Relaxed structures from a DFT study of HfCp(NMe2)3 adsorbed on Mo(110), with half a layer of O in threefold hollows (2×1)

They can include metastable forms and reference structures, such as a clean host or a free molecule. Learned potentials proposed many of the starting structures, and made any amorphous part.

A slab (C11H23HfMo64N3O8), relaxed in r2SCAN+rVV10 with the first 32 atoms held:
110
Lattice="10.8912 0 0 -3.6304 10.2683 0 0 0 32" pbc="T T F"
Mo 0.908 1.284 5
Mo 3.63 1.284 5
Mo 6.353 1.284 5
Mo 9.076 1.284 5
Mo 0 3.851 5
Mo 2.723 3.851 5
Mo 5.446 3.851 5
Mo 8.168 3.851 5
Mo -0.908 6.418 5
Mo 1.815 6.418 5
Mo 4.538 6.418 5
Mo 7.261 6.418 5
Mo -1.815 8.985 5
Mo 0.908 8.985 5
Mo 3.63 8.985 5
Mo 6.353 8.985 5
Mo 0 0 7.223
Mo 2.723 0 7.223
Mo 5.446 0 7.223
Mo 8.168 0 7.223
Mo -0.908 2.567 7.223
Mo 1.815 2.567 7.223
Mo 4.538 2.567 7.223
Mo 7.261 2.567 7.223
Mo -1.815 5.134 7.223
Mo 0.908 5.134 7.223
Mo 3.63 5.134 7.223
Mo 6.353 5.134 7.223
Mo -2.723 7.701 7.223
Mo 0 7.701 7.223
Mo 2.723 7.701 7.223
Mo 5.446 7.701 7.223
Mo 3.614 1.294 9.414
Mo 9.045 1.3 9.424
Mo 2.721 3.868 9.443
Mo 8.129 3.872 9.441
Mo 1.837 6.412 9.44
Mo 7.243 6.429 9.448
Mo 0.893 9.002 9.412
Mo 6.338 9.009 9.414
Mo 0.904 1.293 9.472
Mo 6.34 1.296 9.489
Mo -0.014 3.865 9.473
Mo 5.419 3.875 9.511
Mo -0.91 6.426 9.471
Mo 4.558 6.421 9.512
Mo -1.822 8.992 9.465
Mo 3.624 8.993 9.476
Mo 5.34 0.067 11.618
Mo 10.775 0.064 11.623
Mo 9.823 2.616 11.605
Mo 4.42 2.654 11.628
Mo 0.936 5.076 11.647
Mo 8.958 5.176 11.63
Mo 0.034 7.663 11.646
Mo 2.616 7.783 11.593
Mo 8.059 7.816 11.617
Mo 1.802 2.514 11.657
Mo 7.227 2.553 11.712
Mo 5.445 7.672 11.68
Mo 4.548 10.236 11.689
Mo -0.875 10.251 11.663
Mo 6.44 5.158 11.815
Mo 3.489 5.074 11.877
O 1.296 0.884 12.799
O 6.75 0.896 12.805
O 0.334 3.44 12.768
O -0.445 6.032 12.769
O 4.046 8.613 12.813
O -1.325 8.651 12.781
O 5.776 3.523 12.995
O 5.04 6.13 12.992
H 7.412 7.48 13.802
H -1.826 6.774 13.937
N 7.473 5.37 14.027
N 3.21 4.588 14.124
H 1.865 2.927 14.189
H 1.137 5.039 14.211
H 2.186 6.462 14.219
H 3.595 2.488 14.259
C 8.038 6.702 14.276
H 8.129 3.376 14.392
H -1.468 4.579 14.438
H 6.693 2.141 14.586
C 2.848 3.225 14.563
C 2.088 5.435 14.574
C 8.372 4.396 14.688
Hf 5.345 4.987 14.886
H 5.331 1.218 15.178
H 5.979 8.131 15.205
H 8.068 6.973 15.33
H 3.44 7.505 15.382
C 6.082 1.976 15.459
H 2.779 3.188 15.657
H 2.005 5.452 15.665
H 8.275 4.462 15.781
C 5.581 7.362 15.848
N 5.46 3.194 15.949
C 4.225 7.02 15.936
H 6.71 1.524 16.241
C 6.299 6.524 16.736
C 4.098 5.969 16.882
H 7.356 6.534 16.942
H 4.191 1.893 17.006
C 4.788 2.801 17.18
H 3.183 5.496 17.198
C 5.381 5.687 17.386
H 4.11 3.557 17.564
H 5.511 2.549 17.97
H 5.637 4.945 18.121

A slab (C11H23HfMo64N3O8), relaxed in r2SCAN+rVV10 with the first 32 atoms held:
110
Lattice="10.8912 0 0 -3.6304 10.2683 0 0 0 32" pbc="T T F"
Mo 0.908 1.284 5
Mo 3.63 1.284 5
Mo 6.353 1.284 5
Mo 9.076 1.284 5
Mo 0 3.851 5
Mo 2.723 3.851 5
Mo 5.446 3.851 5
Mo 8.168 3.851 5
Mo -0.908 6.418 5
Mo 1.815 6.418 5
Mo 4.538 6.418 5
Mo 7.261 6.418 5
Mo -1.815 8.985 5
Mo 0.908 8.985 5
Mo 3.63 8.985 5
Mo 6.353 8.985 5
Mo 0 0 7.223
Mo 2.723 0 7.223
Mo 5.446 0 7.223
Mo 8.168 0 7.223
Mo -0.908 2.567 7.223
Mo 1.815 2.567 7.223
Mo 4.538 2.567 7.223
Mo 7.261 2.567 7.223
Mo -1.815 5.134 7.223
Mo 0.908 5.134 7.223
Mo 3.63 5.134 7.223
Mo 6.353 5.134 7.223
Mo -2.723 7.701 7.223
Mo 0 7.701 7.223
Mo 2.723 7.701 7.223
Mo 5.446 7.701 7.223
Mo 3.613 1.293 9.413
Mo 9.044 1.3 9.424
Mo 2.72 3.868 9.443
Mo 8.127 3.872 9.44
Mo 1.836 6.412 9.44
Mo 7.241 6.43 9.448
Mo 0.893 9.001 9.412
Mo 6.337 9.009 9.414
Mo 0.904 1.293 9.472
Mo 6.34 1.296 9.49
Mo -0.014 3.865 9.473
Mo 5.418 3.875 9.511
Mo -0.911 6.426 9.471
Mo 4.557 6.421 9.512
Mo -1.823 8.991 9.466
Mo 3.623 8.994 9.476
Mo 5.34 0.069 11.621
Mo 10.773 0.064 11.621
Mo 9.822 2.615 11.605
Mo 4.42 2.652 11.627
Mo 0.935 5.075 11.648
Mo 8.961 5.179 11.622
Mo 0.034 7.663 11.648
Mo 2.614 7.783 11.594
Mo 8.058 7.815 11.62
Mo 1.8 2.513 11.656
Mo 7.226 2.555 11.714
Mo 5.443 7.673 11.679
Mo -0.876 10.25 11.662
Mo 4.545 10.239 11.69
Mo 6.441 5.16 11.82
Mo 3.484 5.075 11.874
O 1.295 0.882 12.797
O 6.749 0.9 12.811
O 0.331 3.437 12.767
O -0.449 6.031 12.769
O 4.044 8.615 12.813
O -1.325 8.651 12.783
O 5.771 3.523 12.989
O 5.029 6.131 12.989
H 7.388 7.491 13.794
H -1.852 6.775 13.92
N 7.44 5.382 14.044
N 3.199 4.574 14.122
H 3.636 2.482 14.233
H 1.896 2.878 14.166
H 1.113 4.967 14.221
H 2.122 6.418 14.243
C 8.014 6.714 14.27
H 8.094 3.391 14.423
H -1.498 4.59 14.434
C 2.871 3.198 14.544
H 6.644 2.161 14.59
C 2.054 5.385 14.585
C 8.346 4.413 14.702
Hf 5.32 5.018 14.894
H 5.919 8.173 15.152
H 5.315 1.242 15.257
H 8.058 7 15.32
H 3.387 7.519 15.336
C 6.069 2.013 15.49
H 2.802 3.144 15.638
H 1.975 5.385 15.677
H 8.266 4.493 15.795
C 5.529 7.412 15.81
C 4.176 7.055 15.902
N 5.451 3.236 15.973
H 6.73 1.586 16.259
C 6.255 6.599 16.715
C 4.061 6.02 16.867
H 7.311 6.623 16.922
H 4.205 1.944 17.068
C 4.795 2.86 17.218
H 3.15 5.544 17.192
C 5.346 5.761 17.377
H 4.114 3.617 17.595
H 5.528 2.628 18.006
H 5.611 5.033 18.124

A slab (C11H23HfMo64N3O8), relaxed in r2SCAN+rVV10 with the first 32 atoms held:
110
Lattice="10.8912 0 0 -3.6304 10.2683 0 0 0 32" pbc="T T F"
Mo 0.908 1.284 5
Mo 3.63 1.284 5
Mo 6.353 1.284 5
Mo 9.076 1.284 5
Mo 0 3.851 5
Mo 2.723 3.851 5
Mo 5.446 3.851 5
Mo 8.168 3.851 5
Mo -0.908 6.418 5
Mo 1.815 6.418 5
Mo 4.538 6.418 5
Mo 7.261 6.418 5
Mo -1.815 8.985 5
Mo 0.908 8.985 5
Mo 3.63 8.985 5
Mo 6.353 8.985 5
Mo 0 0 7.223
Mo 2.723 0 7.223
Mo 5.446 0 7.223
Mo 8.168 0 7.223
Mo -0.908 2.567 7.223
Mo 1.815 2.567 7.223
Mo 4.538 2.567 7.223
Mo 7.261 2.567 7.223
Mo -1.815 5.134 7.223
Mo 0.908 5.134 7.223
Mo 3.63 5.134 7.223
Mo 6.353 5.134 7.223
Mo -2.723 7.701 7.223
Mo 0 7.701 7.223
Mo 2.723 7.701 7.223
Mo 5.446 7.701 7.223
Mo 3.611 1.297 9.428
Mo 9.06 1.298 9.434
Mo 2.706 3.87 9.43
Mo 8.15 3.865 9.428
Mo 1.8 6.433 9.438
Mo 7.244 6.428 9.423
Mo 0.888 8.997 9.429
Mo 6.336 9.005 9.426
Mo 0.905 1.292 9.486
Mo 6.347 1.292 9.483
Mo -0.004 3.86 9.484
Mo 5.436 3.86 9.485
Mo -0.914 6.424 9.485
Mo 4.535 6.427 9.482
Mo -1.824 8.996 9.485
Mo 3.623 8.993 9.483
Mo 5.325 0.079 11.627
Mo 4.424 2.642 11.627
Mo 9.867 2.648 11.627
Mo 8.959 5.211 11.638
Mo 2.601 7.78 11.641
Mo 8.056 7.777 11.614
Mo 10.769 0.061 11.665
Mo 1.827 2.527 11.69
Mo 7.274 2.536 11.699
Mo 0.914 5.1 11.693
Mo 6.373 5.1 11.684
Mo 3.512 5.201 11.655
Mo 0.008 7.668 11.697
Mo 5.458 7.666 11.672
Mo -0.895 10.232 11.699
Mo 4.545 10.239 11.691
O 1.326 0.921 12.827
O 6.732 0.91 12.813
O 0.4 3.471 12.815
O 5.835 3.477 12.821
O -0.508 6.042 12.823
O 4.967 6.06 12.812
O -1.426 8.602 12.823
O 4.056 8.617 12.813
H 6.37 9.959 13.798
H 2.774 5.094 13.927
H 2.001 7.38 14.061
H 7.656 6.66 14.557
H 7.788 0.319 14.778
H 5.96 4.61 14.812
H 7.472 8.936 14.769
C 6.674 9.671 14.864
C 2.957 5.139 15.042
C 2.241 7.377 15.153
H 10.716 0.339 15.267
H 3.732 4.408 15.264
N 3.314 6.459 15.444
H 2.492 8.407 15.419
H 2 4.809 15.473
C 7.206 6.323 15.482
C 6.318 5.235 15.617
N 5.544 9.197 15.58
C 8.213 0.014 15.744
H 1.304 7.095 15.654
H 8.696 0.896 16.187
Hf 5.004 7.313 16.289
H 3.763 9.983 16.399
C 7.42 6.882 16.767
C 5.974 5.122 16.984
H 8.043 7.735 16.993
H 5.296 4.396 17.411
C 6.661 6.136 17.699
H 2.478 6.622 18.005
N 4.107 7.942 18.006
H 5.632 9.342 18.379
C 2.988 7.315 18.676
H 6.6 6.317 18.761
C 4.784 8.873 18.886
H 2.258 8.066 19.012
H 4.106 9.676 19.212
H 3.304 6.755 19.57
H 5.162 8.38 19.796

A slab (C11H23HfMo64N3O8), relaxed in r2SCAN+rVV10 with the first 32 atoms held:
110
Lattice="10.8912 0 0 -3.6304 10.2683 0 0 0 32" pbc="T T F"
Mo 0.908 1.284 5
Mo 3.63 1.284 5
Mo 6.353 1.284 5
Mo 9.076 1.284 5
Mo 0 3.851 5
Mo 2.723 3.851 5
Mo 5.446 3.851 5
Mo 8.168 3.851 5
Mo -0.908 6.418 5
Mo 1.815 6.418 5
Mo 4.538 6.418 5
Mo 7.261 6.418 5
Mo -1.815 8.985 5
Mo 0.908 8.985 5
Mo 3.63 8.985 5
Mo 6.353 8.985 5
Mo 0 0 7.223
Mo 2.723 0 7.223
Mo 5.446 0 7.223
Mo 8.168 0 7.223
Mo -0.908 2.567 7.223
Mo 1.815 2.567 7.223
Mo 4.538 2.567 7.223
Mo 7.261 2.567 7.223
Mo -1.815 5.134 7.223
Mo 0.908 5.134 7.223
Mo 3.63 5.134 7.223
Mo 6.353 5.134 7.223
Mo -2.723 7.701 7.223
Mo 0 7.701 7.223
Mo 2.723 7.701 7.223
Mo 5.446 7.701 7.223
Mo 3.641 1.284 9.44
Mo 2.708 3.878 9.412
Mo 8.148 3.862 9.42
Mo 1.797 6.433 9.42
Mo 7.241 6.424 9.41
Mo 0.903 9.003 9.435
Mo 6.317 9.012 9.434
Mo 0.92 1.298 9.47
Mo 6.371 1.277 9.526
Mo 9.072 1.28 9.464
Mo -0.008 3.863 9.469
Mo 5.436 3.856 9.475
Mo -0.915 6.421 9.473
Mo 4.53 6.43 9.483
Mo -1.83 9.003 9.461
Mo 3.602 9.004 9.507
Mo 1.834 2.54 11.646
Mo 4.428 2.674 11.59
Mo 9.877 2.69 11.608
Mo 3.521 5.218 11.612
Mo 8.977 5.191 11.635
Mo 8.013 7.763 11.563
Mo 10.814 0.024 11.717
Mo 7.252 2.486 11.695
Mo 0.942 5.122 11.671
Mo 6.382 5.104 11.675
Mo -0.01 7.656 11.668
Mo 5.417 7.661 11.679
Mo 2.592 7.841 11.653
Mo -0.909 10.232 11.653
Mo 5.269 0.003 11.83
Mo 8.264 0.012 11.825
O -1.476 8.566 12.747
O 1.414 0.943 12.831
O 0.469 3.508 12.79
O 5.898 3.5 12.793
O -0.514 6.035 12.816
O 4.948 6.024 12.809
O 4.029 8.605 12.969
O 6.822 0.815 13.066
N 9.725 0.153 13.537
H 9.341 2.23 13.822
H 6.348 8.351 14.014
N 4.518 0.108 14.207
H 3.424 1.925 14.2
H 5.187 2.135 14.223
H 2.327 6.379 14.174
C 9.851 1.385 14.315
H 0.009 1.651 14.471
H 7.142 2.474 14.544
C 6.5 9.341 14.451
C 4.374 1.525 14.588
H -0.378 8.7 14.59
Hf 2.929 9.601 14.637
H -3.326 9.435 14.699
H -1.181 10.262 14.651
C -0.255 9.732 14.886
C 2.579 7.03 15.001
H 4.789 6.99 14.988
H 9.35 1.261 15.276
C 3.88 7.341 15.447
H 5.927 9.403 15.385
C 7.182 2.297 15.611
H 4.342 1.625 15.681
H 0.593 7.573 15.801
C 1.66 7.678 15.849
N 7.111 0.875 15.961
H 8.107 2.748 15.993
H -0.104 9.791 15.972
H 6.355 2.85 16.077
C 3.766 8.198 16.556
C 2.382 8.42 16.803
H 4.594 8.592 17.124
C 7.387 0.867 17.395
H 8.41 1.222 17.597
H 1.952 9.012 17.596
H 6.713 1.563 17.914
H 3.645 10.167 17.863

A slab (C11H23HfMo64N3O8), relaxed in r2SCAN+rVV10 with the first 32 atoms held:
110
Lattice="10.8912 0 0 -3.6304 10.2683 0 0 0 32" pbc="T T F"
Mo 0.908 1.284 5
Mo 3.63 1.284 5
Mo 6.353 1.284 5
Mo 9.076 1.284 5
Mo 0 3.851 5
Mo 2.723 3.851 5
Mo 5.446 3.851 5
Mo 8.168 3.851 5
Mo -0.908 6.418 5
Mo 1.815 6.418 5
Mo 4.538 6.418 5
Mo 7.261 6.418 5
Mo -1.815 8.985 5
Mo 0.908 8.985 5
Mo 3.63 8.985 5
Mo 6.353 8.985 5
Mo 0 0 7.223
Mo 2.723 0 7.223
Mo 5.446 0 7.223
Mo 8.168 0 7.223
Mo -0.908 2.567 7.223
Mo 1.815 2.567 7.223
Mo 4.538 2.567 7.223
Mo 7.261 2.567 7.223
Mo -1.815 5.134 7.223
Mo 0.908 5.134 7.223
Mo 3.63 5.134 7.223
Mo 6.353 5.134 7.223
Mo -2.723 7.701 7.223
Mo 0 7.701 7.223
Mo 2.723 7.701 7.223
Mo 5.446 7.701 7.223
Mo 3.615 1.304 9.414
Mo 2.696 3.888 9.434
Mo 8.149 3.867 9.412
Mo 1.806 6.41 9.447
Mo 7.249 6.43 9.429
Mo 0.88 9.003 9.409
Mo 0.912 1.29 9.495
Mo 6.347 1.293 9.47
Mo 9.087 1.276 9.459
Mo -0.013 3.851 9.458
Mo 5.434 3.875 9.482
Mo -0.906 6.41 9.484
Mo 4.546 6.428 9.487
Mo -1.837 9.014 9.489
Mo 3.623 8.996 9.464
Mo 6.35 9.016 9.451
Mo 5.312 0.086 11.614
Mo 1.821 2.53 11.632
Mo 4.43 2.671 11.602
Mo 9.864 2.684 11.574
Mo 8.991 5.211 11.629
Mo 2.589 7.795 11.562
Mo 8.046 7.793 11.613
Mo 7.286 2.533 11.676
Mo 6.38 5.106 11.69
Mo 5.452 7.649 11.672
Mo -0.01 7.657 11.656
Mo 4.533 10.221 11.67
Mo -0.897 10.254 11.677
Mo 0.956 5.08 11.835
Mo 3.544 5.198 11.754
Mo 7.088 10.261 11.946
O 6.742 0.891 12.803
O 5.867 3.463 12.815
O -1.356 8.617 12.79
O 4.008 8.585 12.757
O -0.527 6.058 12.853
O 5.029 6.063 12.878
O 1.43 1 12.973
O 0.448 3.32 12.988
N 2.346 5.442 13.522
H 1.764 7.497 13.697
H 2.899 3.458 14.021
H 8.589 3.928 14.125
H 3.346 1.404 14.159
C 2.215 6.678 14.288
N 6.77 10.123 14.281
H 4.642 10.225 14.394
C 2.806 4.439 14.487
Hf 0.281 1.928 14.585
H 7.516 8.162 14.625
H -2.128 9.415 14.636
H 3.188 7.019 14.655
H 5.327 8.625 14.653
C 5.48 9.692 14.834
H 3.798 4.714 14.866
C -3.149 9.199 14.917
C 9.146 3.526 14.961
H 1.534 6.533 15.136
C 3.26 1.206 15.227
H -0.155 5.036 15.242
H 2.118 4.36 15.337
H 3.533 0.149 15.382
H 8.033 1.673 15.401
C 8.859 2.325 15.63
C -0.619 4.119 15.571
H 4.024 1.814 15.735
N 1.932 1.49 15.754
H 5.467 9.847 15.922
H -3.244 9.267 16.01
C -0.223 3.293 16.642
C 9.807 2.166 16.671
C 2.015 1.28 17.19
H 0.605 3.481 17.306
H 2.43 0.284 17.4
H 9.831 1.355 17.383
H 1.049 1.335 17.681
H 2.689 2.008 17.669

A slab (C11H23HfMo64N3O8), relaxed in rev-vdW-DF2 with the first 32 atoms held:
110
Lattice="10.9054 0 0 -3.6351 10.2817 0 0 0 32.0416" pbc="T T F"
Mo 0.909 1.286 5.007
Mo 3.635 1.286 5.007
Mo 6.361 1.286 5.007
Mo 9.088 1.286 5.007
Mo 0 3.856 5.007
Mo 2.727 3.856 5.007
Mo 5.453 3.856 5.007
Mo 8.179 3.856 5.007
Mo -0.909 6.426 5.007
Mo 1.817 6.426 5.007
Mo 4.544 6.426 5.007
Mo 7.27 6.426 5.007
Mo -1.817 8.997 5.007
Mo 0.909 8.997 5.007
Mo 3.635 8.997 5.007
Mo 6.361 8.997 5.007
Mo 0 0 7.232
Mo 2.727 0 7.232
Mo 5.453 0 7.232
Mo 8.179 0 7.232
Mo -0.909 2.57 7.232
Mo 1.817 2.57 7.232
Mo 4.544 2.57 7.232
Mo 7.27 2.57 7.232
Mo -1.817 5.141 7.232
Mo 0.909 5.141 7.232
Mo 3.635 5.141 7.232
Mo 6.361 5.141 7.232
Mo -2.727 7.711 7.232
Mo 0 7.711 7.232
Mo 2.727 7.711 7.232
Mo 5.453 7.711 7.232
Mo 3.614 1.288 9.423
Mo 9.056 1.302 9.433
Mo 8.134 3.879 9.448
Mo 0.895 9.013 9.428
Mo 6.343 9.023 9.426
Mo 0.903 1.293 9.482
Mo 6.348 1.296 9.502
Mo -0.011 3.864 9.481
Mo 2.723 3.874 9.453
Mo 5.426 3.887 9.517
Mo -0.91 6.434 9.475
Mo 1.84 6.42 9.454
Mo 4.56 6.425 9.533
Mo 7.241 6.44 9.461
Mo -1.828 8.999 9.484
Mo 3.627 9.007 9.489
Mo 5.344 0.078 11.647
Mo 10.782 0.075 11.638
Mo 9.844 2.626 11.616
Mo 4.416 2.652 11.621
Mo 8.986 5.215 11.603
Mo 2.622 7.796 11.612
Mo 8.078 7.837 11.633
Mo 1.795 2.517 11.667
Mo 7.23 2.571 11.715
Mo 0.939 5.085 11.662
Mo 0.032 7.683 11.666
Mo 5.457 7.696 11.697
Mo -0.884 10.263 11.682
Mo 4.538 10.27 11.7
Mo 3.483 5.088 11.917
Mo 6.457 5.188 11.877
O 1.302 0.882 12.826
O 0.341 3.445 12.793
O -0.446 6.038 12.784
O -1.345 8.646 12.818
O 4.052 8.643 12.832
O 6.76 0.924 12.851
O 5.776 3.504 12.934
O 5.011 6.163 13.025
H -1.876 6.647 13.976
H 3.751 2.553 14.232
H 1.978 2.829 14.192
N 3.161 4.62 14.193
N 7.34 5.35 14.196
H 7.464 7.489 14.215
H 7.858 3.28 14.391
H 9.251 4.392 14.388
H 1.042 4.832 14.353
H 1.926 6.373 14.367
C 8.063 6.604 14.485
C 2.939 3.208 14.578
H 6.154 2.307 14.67
C 8.204 4.267 14.719
C 1.958 5.329 14.701
H 5.604 8.512 14.901
Hf 5.213 5.295 15.031
H 3.119 7.672 15.234
H 8.312 6.675 15.557
C 5.857 2.279 15.718
H 2.887 3.114 15.679
C 5.286 7.799 15.658
H 5.075 1.497 15.815
H 8.204 4.275 15.827
H 1.92 5.304 15.804
C 3.963 7.335 15.825
N 5.365 3.569 16.206
H 6.724 1.936 16.319
C 6.092 7.172 16.639
H 7.145 7.346 16.817
C 3.954 6.407 16.905
H 3.089 5.884 17.301
C 5.276 6.317 17.406
H 4.232 2.421 17.575
C 4.889 3.313 17.565
H 4.311 4.139 17.986
H 5.62 5.712 18.237
H 5.73 3.088 18.252

A slab (C11H23HfMo64N3O8), relaxed in vdW-DF2 with the first 32 atoms held:
110
Lattice="11.1831 0 0 -3.7277 10.5435 0 0 0 32.8576" pbc="T T F"
Mo 0.932 1.318 5.134
Mo 3.727 1.318 5.134
Mo 6.523 1.318 5.134
Mo 9.319 1.318 5.134
Mo 0 3.954 5.134
Mo 2.796 3.954 5.134
Mo 5.592 3.954 5.134
Mo 8.387 3.954 5.134
Mo -0.932 6.59 5.134
Mo 1.864 6.59 5.134
Mo 4.66 6.59 5.134
Mo 7.456 6.59 5.134
Mo -1.864 9.226 5.134
Mo 0.932 9.226 5.134
Mo 3.727 9.226 5.134
Mo 6.523 9.226 5.134
Mo 0 0 7.417
Mo 2.796 0 7.417
Mo 5.592 0 7.417
Mo 8.387 0 7.417
Mo -0.932 2.636 7.417
Mo 1.864 2.636 7.417
Mo 4.66 2.636 7.417
Mo 7.456 2.636 7.417
Mo -1.864 5.272 7.417
Mo 0.932 5.272 7.417
Mo 3.727 5.272 7.417
Mo 6.523 5.272 7.417
Mo -2.796 7.907 7.417
Mo 0 7.907 7.417
Mo 2.796 7.907 7.417
Mo 5.592 7.907 7.417
Mo 0.93 1.327 9.726
Mo 3.708 1.322 9.672
Mo 6.515 1.324 9.743
Mo 9.292 1.335 9.674
Mo -0.008 3.962 9.726
Mo 2.792 3.981 9.694
Mo 8.347 3.977 9.684
Mo -0.931 6.597 9.714
Mo 1.891 6.583 9.702
Mo 7.429 6.607 9.694
Mo -1.872 9.231 9.727
Mo 0.913 9.244 9.668
Mo 3.722 9.238 9.73
Mo 6.501 9.255 9.665
Mo 5.569 3.989 9.755
Mo 4.683 6.59 9.79
Mo 11.043 0.074 11.938
Mo 4.505 2.743 11.909
Mo 10.088 2.704 11.921
Mo 9.186 5.349 11.9
Mo 2.668 8.003 11.902
Mo 8.266 8.037 11.917
Mo 5.468 0.065 11.954
Mo 1.851 2.566 11.971
Mo 7.441 2.608 12.003
Mo 0.98 5.202 11.973
Mo 0.042 7.865 11.969
Mo 5.616 7.868 12.004
Mo -0.885 10.507 11.999
Mo 4.676 10.517 12.004
Mo 6.615 5.298 12.138
Mo 3.546 5.199 12.304
O 1.332 0.897 13.129
O 6.916 0.932 13.149
O 0.355 3.528 13.107
O -0.479 6.176 13.074
O -1.41 8.833 13.119
O 4.157 8.847 13.125
O 5.967 3.563 13.187
O 5.19 6.296 13.381
N 3.23 4.872 14.644
H 3.747 2.787 14.725
H 2.001 3.104 14.715
H -1.804 6.617 14.653
H 1.107 5.187 14.821
H 2.058 6.675 14.838
H 7.909 3.4 14.935
N 7.552 5.512 14.868
H 7.941 7.625 14.852
H 9.373 4.388 14.953
C 2.967 3.458 15.079
H 6.054 2.615 15.23
C 2.04 5.638 15.164
C 8.42 6.694 15.156
H 5.824 8.906 15.195
C 8.339 4.323 15.31
Hf 5.362 5.667 15.514
H 3.309 8.13 15.542
C 5.475 8.261 15.986
H 2.942 3.401 16.173
H 8.64 6.754 16.23
C 4.134 7.831 16.164
C 5.826 2.62 16.291
H 2.018 5.613 16.26
H 8.373 4.264 16.408
H 5.021 1.894 16.463
H 6.708 2.261 16.839
N 5.426 3.969 16.77
C 6.253 7.709 17.036
H 7.301 7.874 17.206
C 4.09 6.995 17.32
H 3.213 6.53 17.74
C 5.407 6.928 17.855
C 4.998 3.796 18.177
H 4.274 2.973 18.256
H 4.524 4.683 18.581
H 5.718 6.396 18.738
H 5.851 3.534 18.82

A slab (C11H23HfMo64N3O8), relaxed in rev-vdW-DF2 with the first 32 atoms held:
110
Lattice="10.9054 0 0 -3.6351 10.2817 0 0 0 32.0416" pbc="T T F"
Mo 0.909 1.286 5.007
Mo 3.635 1.286 5.007
Mo 6.361 1.286 5.007
Mo 9.088 1.286 5.007
Mo 0 3.856 5.007
Mo 2.727 3.856 5.007
Mo 5.453 3.856 5.007
Mo 8.179 3.856 5.007
Mo -0.909 6.426 5.007
Mo 1.817 6.426 5.007
Mo 4.544 6.426 5.007
Mo 7.27 6.426 5.007
Mo -1.817 8.997 5.007
Mo 0.909 8.997 5.007
Mo 3.635 8.997 5.007
Mo 6.361 8.997 5.007
Mo 0 0 7.232
Mo 2.727 0 7.232
Mo 5.453 0 7.232
Mo 8.179 0 7.232
Mo -0.909 2.57 7.232
Mo 1.817 2.57 7.232
Mo 4.544 2.57 7.232
Mo 7.27 2.57 7.232
Mo -1.817 5.141 7.232
Mo 0.909 5.141 7.232
Mo 3.635 5.141 7.232
Mo 6.361 5.141 7.232
Mo -2.727 7.711 7.232
Mo 0 7.711 7.232
Mo 2.727 7.711 7.232
Mo 5.453 7.711 7.232
Mo 3.617 1.309 9.425
Mo 2.697 3.895 9.447
Mo 8.16 3.872 9.424
Mo 7.257 6.439 9.439
Mo 0.879 9.017 9.42
Mo 0.909 1.288 9.51
Mo 6.353 1.296 9.482
Mo 9.098 1.278 9.466
Mo -0.013 3.857 9.472
Mo 5.439 3.881 9.495
Mo -0.908 6.417 9.493
Mo 1.806 6.417 9.459
Mo 4.552 6.437 9.495
Mo -1.837 9.024 9.496
Mo 3.625 9.006 9.472
Mo 6.358 9.031 9.463
Mo 5.315 0.098 11.628
Mo 1.815 2.538 11.647
Mo 4.434 2.68 11.621
Mo 9.876 2.68 11.597
Mo 9.001 5.226 11.64
Mo 2.595 7.813 11.573
Mo 8.056 7.811 11.625
Mo 7.289 2.541 11.685
Mo 6.384 5.118 11.699
Mo -0.016 7.671 11.665
Mo 5.453 7.667 11.682
Mo 4.531 10.24 11.679
Mo -0.913 10.275 11.687
Mo 3.549 5.22 11.765
Mo 0.951 5.093 11.854
Mo 7.081 10.28 11.984
O 6.757 0.896 12.829
O 5.882 3.47 12.839
O -1.353 8.631 12.811
O 4.013 8.598 12.782
O -0.527 6.069 12.879
O 5.045 6.074 12.901
O 1.431 1.005 13.001
O 0.444 3.334 13.009
N 2.353 5.45 13.543
H 1.765 7.512 13.726
H 2.913 3.453 14.024
H 8.586 3.943 14.131
H 3.334 1.381 14.21
C 2.211 6.684 14.32
N 6.781 10.114 14.323
H 4.643 10.214 14.444
C 2.813 4.436 14.505
Hf 0.264 1.928 14.618
H 3.187 7.024 14.706
H 7.535 8.143 14.656
H 5.336 8.602 14.694
H -2.116 9.407 14.666
H 3.811 4.713 14.893
C 5.489 9.677 14.881
C 9.137 3.533 14.977
C -3.144 9.187 14.953
H 1.515 6.529 15.166
C 3.25 1.211 15.291
H -0.18 5.055 15.291
H 8.011 1.669 15.394
H 2.117 4.348 15.357
H 3.544 0.157 15.48
C 8.841 2.323 15.638
C -0.646 4.125 15.606
N 1.911 1.484 15.809
H 4.008 1.852 15.787
H 5.483 9.825 15.977
H -3.233 9.251 16.054
C 9.779 2.161 16.695
C -0.262 3.291 16.682
C 1.983 1.283 17.252
H 9.793 1.341 17.41
H 0.558 3.483 17.368
H 2.419 0.288 17.474
H 1.004 1.32 17.736
H 2.643 2.032 17.739
